Relaxed structures: P-3m1 ZrSe2(0001) on P63/mmc MoSe2(0001)

7 cells of ZrSe2(0001) on 9 of MoSe2(0001), with [41-50] along [11-20]; the film is strained by −1.1% and −1.1% in the plane and +2.2% along its normal. The learned potential PET-MAD placed the film on the substrate, for up to three pairs of terminations. DFT then relaxed up to 6 Å on each side of the interface, with the rest of the substrate held and the rest of the film rigid, and the same atoms of each slab alone.

The interface (36 Mo, 128 Se and 28 Zr atoms), relaxed in r2SCAN+rVV10:
192
Lattice="9.9299 0 0 -4.9649 8.5995 0 0 0 61.44" pbc="T T F"
Se 1.66 0.955 6.607
Se 4.97 0.955 6.607
Se 8.28 0.955 6.607
Se 0.005 3.822 6.607
Se 3.315 3.822 6.607
Se 6.625 3.822 6.607
Se -1.65 6.688 6.607
Se 1.66 6.688 6.607
Se 4.97 6.688 6.607
Mo 0.003 1.91 8.261
Mo 3.313 1.91 8.261
Mo 6.623 1.91 8.261
Mo -1.652 4.777 8.261
Mo 1.658 4.777 8.261
Mo 4.968 4.777 8.261
Mo -3.307 7.643 8.261
Mo 0.003 7.643 8.261
Mo 3.313 7.643 8.261
Se 1.657 0.954 9.911
Se 4.967 0.954 9.911
Se 8.277 0.954 9.911
Se 0.002 3.82 9.911
Se 3.312 3.82 9.911
Se 6.622 3.82 9.911
Se -1.653 6.687 9.911
Se 1.657 6.687 9.911
Se 4.967 6.687 9.911
Se 0 1.911 13.195
Se 3.31 1.911 13.195
Se 6.62 1.911 13.195
Se -1.655 4.777 13.195
Se 1.655 4.777 13.195
Se 4.965 4.777 13.195
Se -3.31 7.644 13.195
Se 0 7.644 13.195
Se 3.31 7.644 13.195
Mo 1.655 0.956 14.855
Mo 4.965 0.956 14.855
Mo 8.275 0.956 14.855
Mo 0 3.822 14.855
Mo 3.31 3.822 14.855
Mo 6.62 3.822 14.855
Mo -1.655 6.689 14.855
Mo 1.655 6.689 14.855
Mo 4.965 6.689 14.855
Se 0 1.911 16.514
Se 3.31 1.911 16.514
Se 6.62 1.911 16.514
Se -1.655 4.777 16.514
Se 1.655 4.777 16.514
Se 4.965 4.777 16.514
Se -3.31 7.644 16.514
Se 0 7.644 16.514
Se 3.31 7.644 16.514
Se 1.655 0.956 19.758
Se 4.965 0.956 19.758
Se 8.275 0.956 19.758
Se 0 3.822 19.758
Se 3.31 3.822 19.758
Se 6.62 3.822 19.758
Se -1.655 6.689 19.758
Se 1.655 6.689 19.758
Se 4.965 6.689 19.758
Mo 0 1.911 21.418
Mo 3.31 1.911 21.418
Mo 6.62 1.911 21.418
Mo -1.655 4.777 21.418
Mo 1.655 4.777 21.418
Mo 4.965 4.777 21.418
Mo -3.31 7.644 21.418
Mo 0 7.644 21.418
Mo 3.31 7.644 21.418
Se 1.655 0.956 23.077
Se 4.965 0.956 23.077
Se 8.275 0.956 23.077
Se 0 3.822 23.077
Se 3.31 3.822 23.077
Se 6.62 3.822 23.077
Se -1.655 6.689 23.077
Se 1.655 6.689 23.077
Se 4.965 6.689 23.077
Se 0.009 1.921 26.32
Se 3.325 1.926 26.322
Se 6.635 1.925 26.321
Se -1.646 4.794 26.312
Se 1.67 4.785 26.315
Se 4.978 4.794 26.322
Se -3.296 7.666 26.319
Se 0.021 7.66 26.313
Se 3.33 7.657 26.321
Mo 1.669 0.976 27.98
Mo 4.982 0.969 27.976
Mo 8.287 0.966 27.981
Mo 0.007 3.836 27.969
Mo 3.325 3.836 27.978
Mo 6.633 3.838 27.975
Mo -1.637 6.709 27.967
Mo 1.674 6.697 27.97
Mo 4.986 6.705 27.98
Se 0.005 1.929 29.636
Se 3.328 1.925 29.638
Se 6.634 1.926 29.637
Se -1.644 4.802 29.617
Se 1.661 4.784 29.622
Se 4.98 4.795 29.637
Se 3.327 7.65 29.638
Se -3.285 7.667 29.633
Se 0.025 7.653 29.619
Se 7.869 0.583 33.017
Se 1.496 1.809 33.022
Se 5.034 3.033 33.028
Se -1.344 4.256 33.04
Se 2.204 5.5 33.035
Se 5.74 6.711 33.022
Se -0.65 7.954 33.039
Zr 0.07 0.166 34.596
Zr 3.616 1.396 34.621
Zr 7.162 2.622 34.616
Zr 0.781 3.851 34.612
Zr 4.327 5.079 34.618
Zr -2.06 6.309 34.611
Zr 1.489 7.539 34.609
Se 5.746 0.986 36.2
Se -0.636 2.207 36.193
Se 2.905 3.442 36.203
Se 6.452 4.671 36.2
Se 0.07 5.901 36.195
Se 3.617 7.135 36.193
Se -2.776 8.355 36.194
Se 7.875 0.579 39.247
Se 1.491 1.808 39.247
Se 5.038 3.036 39.247
Se -1.346 4.265 39.247
Se 2.2 5.493 39.247
Se 5.747 6.722 39.247
Se -0.637 7.95 39.247
Zr 0.073 0.172 40.838
Zr 3.62 1.401 40.838
Zr 7.166 2.629 40.838
Zr 0.782 3.858 40.838
Zr 4.329 5.086 40.838
Zr -2.055 6.315 40.838
Zr 1.492 7.543 40.838
Se 5.746 0.99 42.428
Se -0.638 2.219 42.428
Se 2.909 3.447 42.428
Se 6.455 4.676 42.428
Se 0.071 5.904 42.428
Se 3.618 7.133 42.428
Se -2.766 8.361 42.428
Se 7.875 0.579 45.579
Se 1.491 1.808 45.579
Se 5.038 3.036 45.579
Se -1.346 4.265 45.579
Se 2.2 5.493 45.579
Se 5.747 6.722 45.579
Se -0.637 7.95 45.579
Zr 0.073 0.172 47.17
Zr 3.62 1.401 47.17
Zr 7.166 2.629 47.17
Zr 0.782 3.858 47.17
Zr 4.329 5.086 47.17
Zr -2.055 6.315 47.17
Zr 1.492 7.543 47.17
Se 5.746 0.99 48.76
Se -0.638 2.219 48.76
Se 2.909 3.447 48.76
Se 6.455 4.676 48.76
Se 0.071 5.904 48.76
Se 3.618 7.133 48.76
Se -2.766 8.361 48.76
Se 7.87 0.576 51.745
Se 1.487 1.804 51.745
Se 5.033 3.033 51.745
Se -1.351 4.261 51.745
Se 2.196 5.49 51.745
Se 5.742 6.718 51.745
Se -0.641 7.947 51.745
Zr 0.077 0.163 53.322
Zr 3.623 1.391 53.322
Zr 7.17 2.619 53.322
Zr 0.786 3.848 53.322
Zr 4.332 5.077 53.322
Zr -2.051 6.305 53.322
Zr 1.495 7.534 53.322
Se 5.744 0.986 54.904
Se -0.64 2.214 54.904
Se 2.906 3.443 54.904
Se 6.453 4.671 54.904
Se 0.069 5.9 54.904
Se 3.616 7.128 54.904
Se -2.768 8.357 54.904

The strained slab of P-3m1 ZrSe2(0001) alone (56 Se and 28 Zr atoms), relaxed in r2SCAN+rVV10:
84
Lattice="9.9299 0 0 -4.9649 8.5995 0 0 0 35.84" pbc="T T F"
Se 7.879 0.586 7.01
Se 1.497 1.814 7.01
Se 5.043 3.042 7.008
Se -1.339 4.271 7.008
Se 2.205 5.5 7.008
Se 5.754 6.731 7.009
Se -0.629 7.958 7.012
Zr 0.08 0.172 8.595
Zr 3.625 1.397 8.595
Zr 7.174 2.627 8.593
Zr 0.791 3.857 8.593
Zr 4.337 5.083 8.587
Zr -2.048 6.312 8.592
Zr 1.5 7.543 8.598
Se 5.752 0.998 10.172
Se -0.632 2.226 10.172
Se 2.916 3.454 10.169
Se 6.46 4.684 10.17
Se 0.077 5.911 10.174
Se 3.626 7.139 10.17
Se -2.759 8.366 10.171
Se 7.884 0.586 13.175
Se 1.501 1.814 13.175
Se 5.047 3.043 13.175
Se -1.336 4.271 13.175
Se 2.21 5.5 13.175
Se 5.756 6.728 13.175
Se -0.627 7.957 13.175
Zr 0.083 0.179 14.766
Zr 3.629 1.407 14.766
Zr 7.175 2.636 14.766
Zr 0.792 3.864 14.766
Zr 4.338 5.093 14.766
Zr -2.045 6.321 14.766
Zr 1.501 7.55 14.766
Se 5.755 0.997 16.357
Se -0.628 2.225 16.357
Se 2.918 3.454 16.357
Se 6.465 4.682 16.357
Se 0.081 5.91 16.357
Se 3.627 7.139 16.357
Se -2.756 8.367 16.357
Se 7.884 0.586 19.507
Se 1.501 1.814 19.507
Se 5.047 3.043 19.507
Se -1.336 4.271 19.507
Se 2.21 5.5 19.507
Se 5.756 6.728 19.507
Se -0.627 7.957 19.507
Zr 0.083 0.179 21.098
Zr 3.629 1.407 21.098
Zr 7.175 2.636 21.098
Zr 0.792 3.864 21.098
Zr 4.338 5.093 21.098
Zr -2.045 6.321 21.098
Zr 1.501 7.55 21.098
Se 5.755 0.997 22.688
Se -0.628 2.225 22.688
Se 2.918 3.454 22.688
Se 6.465 4.682 22.688
Se 0.081 5.91 22.688
Se 3.627 7.139 22.688
Se -2.756 8.367 22.688
Se 7.879 0.582 25.674
Se 1.496 1.811 25.674
Se 5.042 3.039 25.674
Se -1.341 4.268 25.674
Se 2.205 5.496 25.674
Se 5.752 6.725 25.674
Se -0.632 7.954 25.674
Zr 0.086 0.169 27.25
Zr 3.633 1.397 27.25
Zr 7.179 2.626 27.25
Zr 0.796 3.854 27.25
Zr 4.342 5.083 27.25
Zr -2.042 6.312 27.25
Zr 1.505 7.54 27.25
Se 5.753 0.992 28.832
Se -0.631 2.221 28.832
Se 2.916 3.449 28.832
Se 6.462 4.678 28.832
Se 0.079 5.906 28.832
Se 3.625 7.135 28.832
Se -2.758 8.363 28.832
